Relaxed structures: amorphous SiO2/HfO2 with an oxide layer of 75% Sm and 25% Bi

Each slab has the added oxide between SiO2 below and HfO2 above. Learned potentials melted, quenched and relaxed it. DFT then relaxed only its middle, for up to 12 steps.

A slab (Bi2Hf24O108Si24Sm6), relaxed in r2SCAN:
164
Lattice="10.5 0 0 0 10.5 0 0 0 30" pbc="T T F"
O 5.676 0.878 5.438
O 5.989 3.707 5.57
O 4.788 8.552 5.654
O 7.83 5.786 5.846
O 5.156 6.067 6.201
Si 5.959 2.256 6.32
Si 6.423 5.077 6.346
O -0.001 6.681 6.293
O 2.629 6.923 6.332
Si 5.198 10.013 6.257
Si 4.192 7.309 6.56
O 2.158 2.069 6.715
O 1.403 4.589 6.71
Si 8.938 6.659 6.7
O 8.448 8.192 6.693
O 8.978 0.225 6.928
O 7.445 2.252 6.944
O 3.774 10.405 6.926
Si 1.363 6.176 7.033
O 10.113 2.678 7.236
O 6.44 9.789 7.278
O 4.737 2.256 7.42
Si 1.163 3.161 7.396
Si 3.377 1.341 7.51
Si 8.837 1.728 7.541
Si 8.029 9.513 7.486
O 6.666 4.734 7.94
O 8.926 6.031 8.211
O 4.245 7.67 8.158
O 1.363 6.406 8.661
O 6.693 7.176 8.781
Si 7.486 5.762 8.894
O 2.813 1.052 9.008
O 1.645 3.34 8.952
O 8.643 1.626 9.148
O 8.263 9.516 9.097
Si 5.213 7.354 9.398
Si 2.661 2.415 9.938
O 4.067 6.217 9.886
Si 2.411 6.571 9.944
Si 8.282 0.264 10.132
O 4.166 3.022 10.23
O 7.675 5.326 10.403
O 2.023 8.062 10.538
O 5.241 8.365 10.635
O 6.886 0.422 10.973
O 9.45 0.231 11.167
O 2.141 5.516 11.172
O 1.941 2.243 11.314
Sm 10.268 2.231 11.373
Si 4.823 3.046 11.727
O 6.196 3.871 11.859
Si 7.614 4.676 11.905
Si 1.782 8.703 12.035
O 8.76 3.619 12.185
Si 4.69 8.27 12.153
O 4.996 1.53 12.301
O 1.19 10.162 12.312
Si 6.197 0.412 12.454
Si 3.154 5.404 12.454
O 4.324 6.634 12.494
O 3.295 8.908 12.594
O 3.804 3.937 12.661
O 0.976 7.596 12.898
O 5.712 9.359 12.853
O 7.737 5.907 12.969
O 0.091 1.746 13.519
Si 1.131 0.514 13.738
O 2.103 5.376 13.728
O 7.015 0.861 13.793
Si 1.041 6.593 14.176
O 2.553 1.034 14.323
O 10.056 5.999 14.455
Si 8.382 6.258 14.461
Bi 8.43 2.259 14.797
O 8.165 7.771 14.92
O 0.577 10.03 14.902
Bi 4.02 7.398 15.208
Sm 2.754 3.07 15.273
O 1.839 7.238 15.427
O 4.485 4.443 15.499
O 7.644 5.236 15.476
O 4.186 9.361 15.921
Sm 5.78 0.516 16.049
Sm 9.373 9.216 16.107
O 6.808 2.752 16.158
O 8.317 0.71 16.271
O 1.127 2.152 16.575
Hf 6.056 4.646 16.593
Sm 2.215 10.37 16.582
O 3.984 1.691 16.711
O 4.839 6.613 16.914
O 0.681 8.798 17.343
O 5.942 0.742 18.296
O 6.667 5.776 18.318
Sm 7.943 2.078 18.445
O 5.808 3.459 18.397
O 9.71 3.682 18.407
O 8.799 9.041 18.361
Hf 0.867 2.477 18.5
O 2.708 3.538 18.486
O 2.553 6.271 18.513
O 2.959 8.802 18.485
O 9.681 6.495 18.582
O 6.107 8.465 18.623
Hf 4.375 7.333 18.738
Hf 4.258 2.095 18.784
Hf 0.98 7.472 18.759
O 2.326 0.939 18.854
O 10.064 1.002 18.967
Hf 7.835 7.303 18.986
Hf 6.107 9.984 20.011
Hf 9.396 9.979 20.025
Hf 6.218 4.655 20.069
Hf 2.641 4.824 20.059
Hf 9.675 4.868 20.068
O 4.506 5.883 20.117
Hf 2.8 9.938 20.12
O 7.761 0.621 20.2
O 4.42 0.66 20.283
O 0.849 8.897 20.335
O 7.85 3.395 20.431
O 0.903 5.961 20.369
O 0.91 3.398 20.478
O 4.368 3.363 20.524
O 7.911 5.937 20.478
O 4.377 8.611 20.558
O 7.827 8.592 20.604
O 2.621 4.531 22.183
O 6.119 4.534 22.182
O 9.612 4.535 22.183
O 2.62 9.781 22.183
O 6.12 9.785 22.184
O 9.612 9.786 22.184
O 2.625 2.005 22.375
O 6.125 2.008 22.38
O 9.624 2.009 22.38
O 2.625 7.256 22.376
O 6.125 7.258 22.381
O 9.623 7.26 22.38
Hf 0.874 3.122 22.667
Hf 4.374 3.123 22.667
Hf 7.873 3.125 22.67
Hf 0.875 8.372 22.667
Hf 4.376 8.372 22.668
Hf 7.873 8.375 22.672
Hf 2.625 0.536 23.767
Hf 6.124 0.537 23.77
Hf 9.623 0.539 23.769
Hf 2.625 5.785 23.765
Hf 6.125 5.785 23.769
Hf 9.623 5.788 23.768
O 0.871 4.492 24.135
O 4.374 4.491 24.138
O 7.869 4.495 24.142
O 0.871 9.743 24.137
O 4.375 9.742 24.14
O 7.87 9.746 24.144
O 0.877 1.684 24.193
O 4.372 1.684 24.194
O 7.875 1.687 24.195
O 0.877 6.933 24.193
O 4.374 6.933 24.194
O 7.876 6.936 24.196

A slab (Bi2Hf24O108Si24Sm6), relaxed in r2SCAN:
164
Lattice="10.5 0 0 0 10.5 0 0 0 29" pbc="T T F"
O 1.223 1.496 5.109
O 0.797 4.043 5.102
O 8.543 4.627 5.078
O 10.306 6.548 5.1
O 5.775 4.204 5.339
O 3.434 2.932 5.394
O 0.224 9.252 5.438
Si 10.056 5 5.582
Si 1.808 2.898 5.718
Si 1.114 0.074 5.891
Si 7.151 4.893 5.902
O 6.842 6.506 5.934
O 2.092 7.518 5.93
O 2.669 10.062 5.944
Si 0.482 7.724 5.982
O 4.549 8.046 6.24
Si 4.738 3.371 6.296
Si 3.081 8.616 6.578
Si 5.918 7.465 6.871
O 5.706 2.26 7.066
O 10.038 4.964 7.214
O 0.391 0.531 7.259
O 7.397 4.171 7.349
O 8.363 1.619 7.444
O 1.788 3.089 7.356
O 6.677 8.809 7.353
O 4.088 4.281 7.492
O 0.072 7.45 7.558
Si 7.131 2.637 7.833
Si 9.507 0.617 8.066
O 2.691 8.867 8.143
Si 2.647 4.184 8.228
O 1.87 5.605 8.218
Si 0.286 5.98 8.238
O 5.611 6.534 8.164
O 8.942 9.605 8.171
Si 7.537 9.067 8.699
O 4.372 0.338 9.29
O 6.546 2.28 9.319
Si 3.639 9.354 9.436
O 9.816 1.083 9.563
O 7.399 7.73 9.625
O 6.911 10.258 9.593
O 10.254 5.896 9.739
Si 5.88 7.095 9.665
O 2.837 4.032 9.844
O 4.836 8.327 9.761
Si 5.823 0.902 9.859
O 9.865 3.459 10.509
O 2.556 6.716 10.716
O 5.659 6.033 10.826
O 2.816 9.389 10.847
Si 9.637 1.917 10.931
Si 10.166 4.942 11.044
Si 2.621 5.133 11.051
O 5.606 1.178 11.469
O 8.148 1.783 11.551
Si 2.135 8.039 11.643
O 0.55 8.402 11.597
O 6.219 3.678 11.731
O 1.176 4.815 11.781
O 0.215 1.334 11.99
O 9.049 5.514 12.021
O 3.776 4.75 12.145
Si 5.439 5.045 12.113
Si 6.727 2.216 12.207
Bi 10.312 9.907 12.904
Sm 3.519 0.284 13.032
O 2.714 7.911 13.105
O 5.942 5.598 13.506
O 6.838 2.092 13.778
O 5.211 9.803 13.891
O 1.541 10.258 13.861
Hf 9.045 5.508 14.001
Sm 2.244 3.748 14.227
O 10.229 4.044 14.234
O 3.843 2.115 14.309
O 9.881 7.266 14.546
O 3.049 5.388 15.242
Si 5.263 9.053 15.302
Sm 1.89 7.615 15.38
O 6.587 8.089 15.419
Sm 5.803 1.919 15.629
O 7.845 5.73 15.561
Sm 5.298 6.011 15.623
Bi 9.882 2.217 15.732
O 4.101 8.012 15.696
Hf 8.527 7.942 15.932
O 1.113 3.312 16.242
O 8.185 3.2 16.4
O 8.552 9.875 16.363
O 5.278 10.255 16.41
O 1.1 9.331 16.55
O 5.456 3.904 16.731
O 1.205 6.448 17.283
O 8.873 6.966 17.539
Hf 8.171 4.934 17.584
Hf 1.585 4.58 17.738
O 3.261 3.048 17.766
O 10.052 1.434 17.934
O 6.449 5.956 17.946
O 6.605 1.196 18.015
Si 4.489 4.099 18.018
O 3.624 5.484 18.089
O 3.18 0.411 18.273
O 10.09 4.486 18.297
Hf 1.255 10.026 18.326
Hf 8.444 10.441 18.281
Hf 5.088 10.129 18.436
O 4.652 8.278 18.837
O 6.998 9.153 18.905
O 9.906 9.353 18.952
O 8.066 3.571 19.24
Sm 10.337 7.13 19.293
O 1.9 8.472 19.287
O 5.029 3.508 19.433
O 1.449 3.334 19.48
Hf 6.574 7.197 19.524
Hf 3.003 1.991 19.575
Hf 10.028 2.674 19.562
Hf 3.211 6.987 19.582
Hf 6.648 2.307 19.706
O 1.337 0.912 20.061
O 4.945 0.902 20.082
O 8.422 1.122 20.06
O 1.579 5.917 20.079
O 8.285 6.28 20.058
O 4.98 6.178 20.217
O 3.164 2.108 21.727
O 6.669 2.109 21.728
O 10.157 2.112 21.733
O 3.173 7.363 21.733
O 6.668 7.362 21.737
O 10.167 7.364 21.741
O 3.168 4.835 21.918
O 6.667 4.834 21.927
O 10.165 4.838 21.931
O 3.164 10.083 21.927
O 6.667 10.081 21.929
O 10.163 10.084 21.933
Hf 1.413 0.701 22.216
Hf 4.916 0.697 22.21
Hf 8.413 0.701 22.217
Hf 1.418 5.954 22.217
Hf 4.918 5.952 22.215
Hf 8.415 5.953 22.223
Hf 3.166 3.366 23.309
Hf 6.664 3.361 23.314
Hf 10.164 3.365 23.317
Hf 3.166 8.614 23.32
Hf 6.665 8.614 23.323
Hf 10.165 8.617 23.327
O 1.413 2.074 23.684
O 4.916 2.07 23.679
O 8.411 2.071 23.69
O 1.419 4.514 23.739
O 4.912 4.511 23.74
O 8.413 4.513 23.747
O 1.424 7.322 23.692
O 4.917 7.319 23.693
O 8.414 7.321 23.699
O 1.415 9.765 23.747
O 4.915 9.763 23.743
O 8.413 9.765 23.751

A slab (Bi2Hf24O108Si24Sm6), relaxed in r2SCAN:
164
Lattice="10.5 0 0 0 10.5 0 0 0 30" pbc="T T F"
O 5.078 5.465 5.516
O 4.267 8.167 5.463
O 4.216 2.88 5.591
O 3.462 0.288 5.706
O 9.48 2.924 5.903
O 1.594 2.156 5.985
O 6.843 3.628 5.955
Si 5.203 6.975 6.142
O 1.657 8.867 6.102
Si 5.261 3.991 6.216
O 6.788 7.422 6.244
Si 3.259 9.254 6.213
O 10.28 0.239 6.338
Si 3.172 1.799 6.262
O 8.656 5.58 6.426
Si 0.085 1.847 6.534
Si 8.335 3.964 6.53
O 9.494 8.159 6.474
Si 0.212 9.227 6.825
Si 8.275 7.118 6.906
O 4.516 6.729 7.582
O 4.916 3.97 7.829
O 3.715 9.208 7.784
O 3.427 1.845 7.873
O 0.013 2.103 8.136
O 8.313 3.641 8.11
O 0.502 9.185 8.444
O 8.092 7.309 8.526
Si 3.869 7.798 8.581
Si 4.4 2.756 8.802
Si 9.313 2.744 9.004
O 2.362 7.375 9.009
O 5.733 1.923 9.197
O 0.01 6.831 9.178
Si 1.019 8.052 9.417
O 8.293 1.631 9.686
Si 9.025 6.978 9.791
O 3.473 3.265 10.03
O 4.612 8.004 10.03
O 10.08 3.368 10.285
Si 6.839 1.839 10.364
O 9.056 5.609 10.636
O 4.192 5.602 10.697
O 1.493 5.053 10.774
O 8.893 8.252 10.771
O 0.989 8.728 10.875
Si 3.035 4.519 10.958
O 6.781 3.284 11.128
Si 10.382 4.728 11.083
Si 4.42 7.087 11.391
O 6.455 0.681 11.476
Si 10.08 8.941 11.655
O 9.66 10.366 12.146
O 5.824 7.123 12.234
O 3.208 7.209 12.421
Si 7.028 3.765 12.647
O 3.102 4.088 12.558
Si 5.376 0.468 12.729
O 4.211 1.681 12.652
O 10.371 4.789 12.699
O 7.546 5.279 12.82
O 10.349 7.895 12.929
O 4.486 9.699 13.049
O 8.231 2.885 13.264
Si 4.129 3.125 13.386
Si 6.773 6.565 13.406
O 5.619 3.738 13.451
Sm 1.626 6.427 13.697
Sm 8.427 0.629 13.776
O 7.899 7.674 13.792
O 6.21 0.757 14.09
Si 9.408 7.949 14.283
Hf 9.685 3.887 14.446
O 6.063 6.228 14.825
O 9.984 1.926 14.885
O 3.567 2.838 14.888
O 1.088 4.448 14.905
O 9.429 9.415 14.915
Sm 3.543 0.298 14.962
O 2.406 8.692 15.091
O 10.269 7.048 15.306
O 3.143 5.989 15.454
Bi 4.449 7.663 15.465
O 8.429 4.616 15.652
O 1.598 0.845 16.049
Si 0.168 1.554 16.343
Bi 2.494 4.13 16.321
Sm 0.7 9.02 16.406
O 4.41 10.264 16.921
O 9.818 0.348 16.997
Sm 7.014 5.517 16.974
O 0.134 3.022 17.075
O 5.154 6.921 17.392
O 6.064 4.357 18.634
O 0.455 8.414 18.706
O 8.528 5.235 18.823
Hf 4.272 10.43 18.839
O 3.206 1.77 18.938
O 0.611 5.216 18.885
O 8.341 8.25 18.945
O 3.081 8.608 18.866
O 8.442 1.944 18.982
O 0.528 1.599 19.092
Hf 10.008 3.335 19.078
O 3.49 5.119 19.136
Sm 9.581 10.364 19.147
Hf 4.417 7.075 19.242
O 5.662 1.366 19.403
Hf 9.852 6.803 19.386
Hf 4.581 3.25 19.509
O 5.536 8.977 19.574
Hf 7.212 4.977 20.45
O 6.021 6.631 20.396
Hf 1.863 1.569 20.538
Hf 7.247 1.781 20.535
Hf 1.934 5.139 20.515
Hf 7.165 8.401 20.524
Hf 1.827 8.653 20.518
O 0.788 3.437 20.689
O 0.724 6.886 20.841
O 0.684 10.265 20.793
O 8.005 10.343 20.884
O 3.243 10.373 20.886
O 3.254 3.35 21.04
O 5.968 3.408 20.97
O 8.572 3.453 20.968
O 8.515 6.749 21.015
O 3.241 6.947 20.986
O 2.076 1.612 22.656
O 7.326 1.609 22.656
O 2.076 5.11 22.657
O 7.324 5.111 22.658
O 2.076 8.611 22.655
O 7.326 8.607 22.655
O 4.604 1.611 22.857
O 9.856 1.608 22.856
O 4.604 5.114 22.856
O 9.854 5.106 22.857
O 4.605 8.612 22.854
O 9.855 8.609 22.853
Hf 3.493 3.362 23.14
Hf 8.743 3.357 23.142
Hf 3.493 6.863 23.141
Hf 8.744 6.858 23.14
Hf 3.493 10.36 23.141
Hf 8.744 10.359 23.14
Hf 0.832 1.607 24.243
Hf 6.079 1.61 24.243
Hf 0.83 5.106 24.243
Hf 6.079 5.111 24.244
Hf 0.829 8.607 24.242
Hf 6.081 8.61 24.242
O 2.127 3.358 24.614
O 7.374 3.359 24.612
O 2.127 6.861 24.614
O 7.378 6.862 24.615
O 2.127 10.359 24.614
O 7.376 10.362 24.612
O 4.933 3.363 24.669
O 10.186 3.356 24.668
O 4.936 6.863 24.668
O 10.187 6.857 24.665
O 4.935 10.36 24.667
O 10.186 10.357 24.667

A slab (Bi2Hf24O108Si24Sm6), relaxed in r2SCAN:
164
Lattice="10.5 0 0 0 10.5 0 0 0 30" pbc="T T F"
O 6.141 0.869 5.5
O 4.824 8.987 5.621
O 6.362 3.542 5.727
O 5.346 5.989 5.678
O 8.602 1.873 5.787
O 3.577 0.885 6.12
Si 7.016 2.098 6.127
Si 4.957 0.007 6.228
O 10.083 3.88 6.25
O 0.947 1.643 6.261
O 9.335 6.486 6.311
Si 5.143 7.518 6.288
O 1.465 5.712 6.354
Si 9.977 2.309 6.596
Si 5.979 4.816 6.656
Si 10.425 5.354 6.806
O 6.708 7.78 6.768
Si 2.174 0.802 6.941
O 1.809 9.721 6.913
Si 7.979 6.825 7.186
O 3.753 7.246 7.151
O 7.331 5.355 7.376
Si 2.366 6.455 7.505
O 6.782 2.084 7.74
O 5.356 10.391 7.826
O 5.014 4.557 7.937
O 9.706 1.882 8.142
O 1.222 7.476 8.05
Si 1.21 9.049 8.26
O 10.347 5.186 8.422
O 2.41 1.189 8.537
O 8.545 7.534 8.506
O 10.334 9.829 8.536
Si 6.513 0.741 8.597
O 2.702 5.34 8.632
O 7.905 10.429 8.615
Si 9.359 0.531 8.976
Si 4.13 4.897 9.253
O 2.1 9.361 9.584
Si 2.42 0.414 9.989
Si 0.099 5.557 10.009
O 6.165 1.214 10.072
O 4.749 6.136 10.141
Si 8.445 7.319 10.102
O 4.088 3.621 10.241
O 10.02 7.031 10.367
O 9.255 0.872 10.524
O 7.731 5.946 10.648
O 3.857 0.286 10.702
O 1.555 5.678 10.762
O 7.831 8.556 10.943
O 1.484 1.196 10.999
O 9.817 4.497 11.056
Si 5.249 0.746 11.291
Si 4.862 6.315 11.745
Si 4.323 3.436 11.835
Si 8.569 5.272 11.939
Sm 10.284 1.987 11.98
Si 1.816 6.502 12.13
O 5.917 10.016 12.078
O 5.123 2.094 12.213
O 5.95 7.344 12.319
Si 6.87 8.716 12.258
O 5.117 4.795 12.388
O 3.43 6.771 12.35
O 2.858 3.38 12.491
O 1.115 7.85 12.491
O 7.769 4.135 12.746
O 8.962 6.445 12.96
O 1.575 5.448 13.419
O 7.686 8.999 13.612
O 10.076 0.443 13.816
Si 2.084 3.916 13.799
Sm 10 8.377 13.86
O 0.743 3.044 13.977
Hf 6.715 4.958 14.379
Bi 7.34 0.624 14.629
O 5.242 0.365 14.981
Sm 2.84 6.743 15.031
O 3.038 4.024 15.063
O 5.228 6.087 15.112
O 1.024 8.043 15.449
Bi 0.308 1.54 15.46
O 6.079 3.459 15.484
O 8.08 5.279 15.685
O 3.983 8.562 15.701
O 2.599 0.269 15.916
O 8.74 2.259 15.884
Si 4.125 10.204 15.928
O 8.189 10.249 16.318
Hf 4.432 3.992 16.685
Hf 7.864 3.861 17.09
O 3.28 5.669 17.054
Sm 5.302 7.228 17.158
Sm 1.64 9.145 17.363
O 4.676 10.246 17.482
O 5.9 4.941 17.693
Hf 8.662 0.987 17.875
O 6.941 2.233 17.967
O 4.16 2.539 18.061
O 9.599 2.924 18.087
O 0.627 7.157 18.077
O 0.024 0.156 18.167
O 7.161 7.531 18.445
O 3.353 7.775 18.374
O 8.276 5.068 18.654
Hf 5.549 0.969 18.822
O 1.811 3.865 18.803
Hf 2.105 5.951 18.933
Hf 9.364 6.736 19.015
O 7.339 10.489 19.039
Hf 0.099 3.302 19.794
O 3.975 4.957 19.777
O 0.108 5.339 19.815
O 9.26 8.908 19.77
O 1.953 9.784 19.804
Hf 3.393 3.11 19.953
Sm 6.412 5.318 19.987
Hf 7.074 8.714 20.052
O 5.209 9.791 20.064
Hf 3.543 8.622 20.165
Hf 0.054 10.31 20.236
O 9.379 1.528 20.296
O 5.084 2.049 20.488
O 5.384 7.28 20.546
O 1.644 2.052 20.563
O 2.122 7.089 20.587
O 8.283 6.871 20.665
O 0.007 3.275 22.21
O 3.501 3.277 22.208
O 7.009 3.274 22.207
O 0.006 8.524 22.205
O 3.501 8.527 22.205
O 7.008 8.525 22.202
O 0.01 0.748 22.399
O 7.01 0.749 22.401
O 3.509 0.752 22.399
O 0.011 5.997 22.401
O 3.508 6 22.4
O 7.011 5.998 22.394
Hf 1.758 1.869 22.692
Hf 5.26 1.867 22.691
Hf 8.761 1.866 22.692
Hf 1.759 7.117 22.691
Hf 5.261 7.116 22.686
Hf 8.761 7.115 22.688
Hf 0.01 4.531 23.794
Hf 3.509 4.534 23.791
Hf 7.011 4.532 23.787
Hf 0.009 9.78 23.79
Hf 3.508 9.783 23.789
Hf 7.01 9.779 23.788
O 1.76 0.432 24.218
O 5.259 0.43 24.217
O 8.76 0.429 24.219
O 1.758 3.241 24.164
O 5.258 3.242 24.159
O 8.76 3.239 24.163
O 1.762 5.683 24.221
O 5.262 5.682 24.215
O 8.758 5.682 24.216
O 1.757 8.491 24.16
O 5.259 8.49 24.154
O 8.758 8.488 24.157

A slab (Bi2Hf24O108Si24Sm6), relaxed in r2SCAN:
164
Lattice="10.5 0 0 0 10.5 0 0 0 29" pbc="T T F"
O 1.266 4.502 5.041
O 0.423 7.21 5.149
O 9.204 5.132 5.218
O 2.024 1.841 5.366
O 6.231 4.824 5.405
O 1.295 9.807 5.434
O 7.524 7.031 5.474
Si 0.225 5.643 5.605
O 9.134 9.117 5.589
O 6.347 9.361 5.555
O 3.734 3.728 5.75
Si 7.704 5.474 5.812
Si 2.143 3.384 5.87
Si 0.193 8.676 5.874
Si 7.675 8.526 6.036
O 3.873 10.435 5.958
Si 2.305 0.413 6.099
Si 4.957 4.532 6.434
Si 5.14 9.681 6.631
O 4.251 5.845 7.072
O 0.579 5.734 7.199
O 1.551 3.405 7.411
O 7.866 5.01 7.361
O 4.654 8.32 7.37
O 0.396 8.59 7.466
O 2.048 0.667 7.683
O 5.615 3.677 7.651
O 7.579 8.41 7.661
O 5.914 10.472 7.832
O 7.849 2.363 8.1
Si 7.139 3.821 8.18
Si 4.088 7.032 8.16
Si 1.022 4.642 8.323
O 2.556 7.418 8.51
Si 7.001 9.549 8.656
Si 1.189 8.236 8.814
O 8.22 0.003 9.148
Si 2.361 0.423 9.199
O 2.326 4.417 9.445
O 10.358 4.742 9.428
O 3.931 0.424 9.536
Si 7.925 1.557 9.523
O 4.667 6.633 9.578
O 1.587 9.59 9.661
O 1.729 1.765 9.841
O 7.106 4.277 9.781
O 0.237 7.337 9.76
O 6.153 9.053 9.906
O 6.372 1.654 10.044
Si 2.456 3.139 10.44
Si 4.881 1.339 10.488
O 8.996 2.109 10.583
Si 10.288 5.969 10.586
O 4.014 2.691 10.78
O 8.711 5.997 10.941
Si 7.367 5.142 11.167
Si 4.728 6.706 11.199
O 6.255 6.282 11.394
Si 5.954 9.382 11.481
Bi 0.099 1.439 11.737
O 5.144 0.352 11.796
O 1.574 3.117 11.798
O 4.783 8.283 11.81
O 0.634 5.776 11.895
O 3.604 6.088 12.122
O 7.394 9.359 12.119
O 7.229 4.38 12.628
Sm 1.97 4.843 13.43
O 10.047 2.381 13.463
Bi 7.985 8.504 14.027
Sm 4.663 1.333 14.125
Si 6.947 5.18 14.101
Sm 4.086 7.819 14.066
O 8.047 6.363 14.199
O 3.03 9.967 14.228
O 3.712 3.287 14.269
O 5.494 5.923 14.308
O 5.941 9.204 14.384
O 9.236 0.231 14.885
Si 9.893 1.684 14.902
O 2.649 6.467 14.944
O 6.873 4.065 15.321
O 6.515 1.198 15.549
O 1.093 4.447 15.495
O 0.882 1.403 15.668
O 9.283 2.808 15.915
Sm 4.435 4.624 15.91
Hf 2.178 10.352 15.981
O 4.055 0.756 16.195
O 0.682 8.963 16.151
O 7.668 8.866 16.423
Hf 5.874 9.837 16.366
Sm 1.259 6.661 16.716
O 4.503 8.352 16.686
Hf 7.295 2.605 16.789
Hf 9.361 9.781 16.818
Hf 0.637 3.262 16.952
O 5.353 3.088 17.392
O 8.582 1.016 17.572
O 3.178 5.662 17.581
O 2.435 2.865 17.735
O 0.399 4.953 17.939
O 2.493 0.144 18.003
O 5.767 0.387 18.113
O 5.995 5.931 18.082
O 8.764 6.375 18.102
Hf 4.023 1.659 18.265
Hf 4.174 7.221 18.438
O 2.195 7.898 18.565
O 7.557 3.585 18.72
Si 7.331 6.707 18.725
O 9.923 9.636 18.651
O 10.148 2.828 18.995
O 6.763 8.201 18.987
Hf 9.443 4.771 19.418
Hf 9.451 0.883 19.5
Sm 2.364 4.499 19.506
Hf 5.821 4.336 19.591
O 4.291 3.111 19.717
Hf 2.336 9.616 19.699
O 4.226 8.624 19.845
Hf 5.91 9.836 19.812
O 4.066 0.53 20.101
O 4.273 5.787 20.065
O 7.513 5.809 20.142
O 0.824 0.526 20.246
O 7.582 0.529 20.224
O 0.518 5.646 20.27
O 2.386 4.532 21.829
O 5.89 4.524 21.832
O 9.386 4.527 21.829
O 2.381 9.778 21.829
O 5.888 9.775 21.834
O 9.378 9.778 21.832
O 2.387 1.802 22.031
O 5.887 1.799 22.038
O 9.385 1.803 22.033
O 5.884 7.049 22.023
O 2.385 7.055 22.015
O 9.382 7.052 22.019
Hf 0.634 0.688 22.319
Hf 4.135 0.688 22.325
Hf 7.636 0.685 22.326
Hf 0.633 5.937 22.307
Hf 4.132 5.935 22.313
Hf 7.634 5.933 22.313
Hf 2.387 3.274 23.415
Hf 5.888 3.27 23.419
Hf 9.388 3.273 23.417
Hf 2.383 8.519 23.408
Hf 5.885 8.516 23.413
Hf 9.383 8.517 23.411
O 0.638 2.122 23.846
O 0.636 4.563 23.78
O 4.134 4.562 23.785
O 7.639 4.561 23.788
O 0.634 7.367 23.835
O 4.131 7.367 23.839
O 7.633 7.365 23.84
O 0.63 9.808 23.784
O 4.129 9.806 23.787
O 7.632 9.805 23.793
O 4.136 2.122 23.852
O 7.638 2.12 23.854

A slab (Bi2Hf24O108Si24Sm6), relaxed in r2SCAN:
164
Lattice="10.5 0 0 0 10.5 0 0 0 29" pbc="T T F"
O 4.432 2.27 5.046
O 1.666 3.479 5.163
O 6.175 0.134 5.331
O 9.395 3.806 5.39
O 7.003 2.709 5.464
O 8.606 9.774 5.715
Si 5.783 1.675 5.773
Si 3.135 2.977 5.779
O 7.207 5.324 6.006
O 6.801 7.912 5.988
O 0.163 8.031 6.038
Si 0.353 3.848 6.114
Si 7.929 3.869 6.117
Si 7.053 9.508 6.158
O 0.58 0.2 6.272
O 3.737 4.37 6.344
O 2.503 6.864 6.491
Si 10.016 9.482 6.455
O 0.433 5.36 6.731
O 2.725 1.775 6.785
Si 6.63 6.561 6.893
Si 0.928 6.899 6.944
Si 3.577 5.791 7.09
O 5.041 6.431 7.182
Si 1.262 1.297 7.274
O 0.365 2.667 7.261
O 5.627 1.62 7.408
O 8.175 3.65 7.703
O 6.676 9.743 7.731
O 9.646 9.429 8.023
O 7.392 6.573 8.338
Si 6.426 0.661 8.465
O 2.892 5.455 8.521
O 0.65 7.372 8.499
O 1.536 0.612 8.703
O 7.923 1.244 8.728
Si 8.451 2.75 9.017
Si 10.128 8.455 9.214
O 9.967 2.853 9.549
O 5.711 0.535 9.925
Si 7.621 6.764 9.924
O 8.831 7.886 10.018
O 2.061 3.69 10.145
Si 2.442 5.317 10.084
Si 1.437 0.074 10.214
O 7.486 3.207 10.205
O 0.365 9.377 10.31
Si 0.706 2.907 10.585
O 1.173 6.056 10.7
O 6.167 7.096 10.653
O 8.241 5.572 10.768
O 2.814 9.946 10.781
O 1.047 1.396 11.047
O 3.715 5.901 10.959
Si 6.003 0.63 11.531
Si 5.201 6.099 11.535
Si 6.921 3.534 11.64
O 5.735 4.592 11.553
O 0.081 3.661 11.877
Sm 9.991 5.902 12.045
O 7.254 10.221 11.963
O 6.144 2.155 12.076
Si 3.253 9.93 12.343
O 4.626 0.323 12.394
O 7.932 3.852 12.877
O 3.648 8.431 12.862
O 10.119 7.968 12.97
O 5.287 6.577 13.132
O 2.162 10.472 13.358
O 1.984 3.128 13.474
Si 0.407 3.21 13.454
O 9.989 1.896 13.627
Bi 8.087 9.144 13.589
Sm 3.909 2.388 14.002
Si 4.657 7.832 13.982
O 10.3 4.556 14.195
Bi 1.062 8.61 14.314
O 5.802 3.708 14.365
Si 7.391 3.864 14.42
O 5.801 8.898 14.438
O 9.985 9.847 14.941
O 7.583 0.253 15.046
O 7.704 5.359 15.079
Hf 9.491 1.258 15.397
O 4.059 7.3 15.357
O 8.084 2.849 15.48
O 4.378 0.931 15.642
O 0.181 6.777 15.835
O 3.609 3.718 15.885
Sm 5.079 5.286 15.862
O 0.507 2.322 16.045
Hf 9.522 5.225 15.978
Hf 5.897 10.341 15.975
O 6.038 3.892 17.541
Sm 4.124 2.446 17.606
O 9.3 3.827 17.573
O 8.837 6.44 17.603
O 5.848 9.044 17.55
O 6.149 1.135 17.673
O 9.199 1.23 17.7
O 2.521 9.129 17.745
O 2.636 6.465 17.799
O 5.77 6.53 17.827
Sm 0.589 7.888 17.869
O 9.081 9.04 17.895
O 2.183 1.35 18.014
Hf 0.483 2.41 18.023
Hf 7.584 2.676 18.083
Hf 4.067 7.865 18.142
Hf 7.502 7.85 18.309
O 1.049 4.126 18.84
O 4.037 4.165 19.253
Hf 5.809 5.154 19.394
Sm 9.398 5.181 19.403
Hf 2.403 10.434 19.4
Hf 9.266 10.453 19.417
Hf 5.83 0.052 19.494
Hf 2.437 5.397 19.456
O 0.589 9.522 19.533
O 7.452 3.971 19.613
O 4.194 9.3 19.598
O 7.447 9.32 19.743
O 4.178 1.318 19.845
O 7.574 1.394 19.825
O 0.683 6.643 19.841
O 0.28 1.525 19.877
O 7.462 6.632 19.901
O 4.139 6.697 19.899
O 2.314 0.256 21.557
O 5.816 0.26 21.557
O 9.322 0.256 21.558
O 2.313 5.506 21.558
O 5.812 5.508 21.556
O 9.322 5.507 21.558
O 2.314 2.784 21.753
O 5.811 2.787 21.75
O 9.312 2.784 21.755
O 2.311 8.034 21.757
O 5.81 8.036 21.754
O 9.308 8.033 21.756
Hf 0.563 1.671 22.041
Hf 4.062 1.672 22.041
Hf 7.56 1.674 22.042
Hf 0.56 6.921 22.044
Hf 4.06 6.923 22.043
Hf 7.559 6.923 22.044
Hf 2.314 4.258 23.142
Hf 5.811 4.258 23.141
Hf 9.315 4.258 23.142
Hf 2.312 9.508 23.143
Hf 5.811 9.509 23.142
Hf 9.312 9.507 23.143
O 0.563 0.301 23.515
O 4.061 0.303 23.514
O 7.563 0.303 23.512
O 0.564 5.552 23.517
O 4.061 5.554 23.515
O 7.562 5.552 23.513
O 0.563 3.111 23.565
O 4.064 3.112 23.567
O 7.559 3.113 23.566
O 0.559 8.361 23.567
O 4.062 8.363 23.568
O 7.557 8.362 23.57
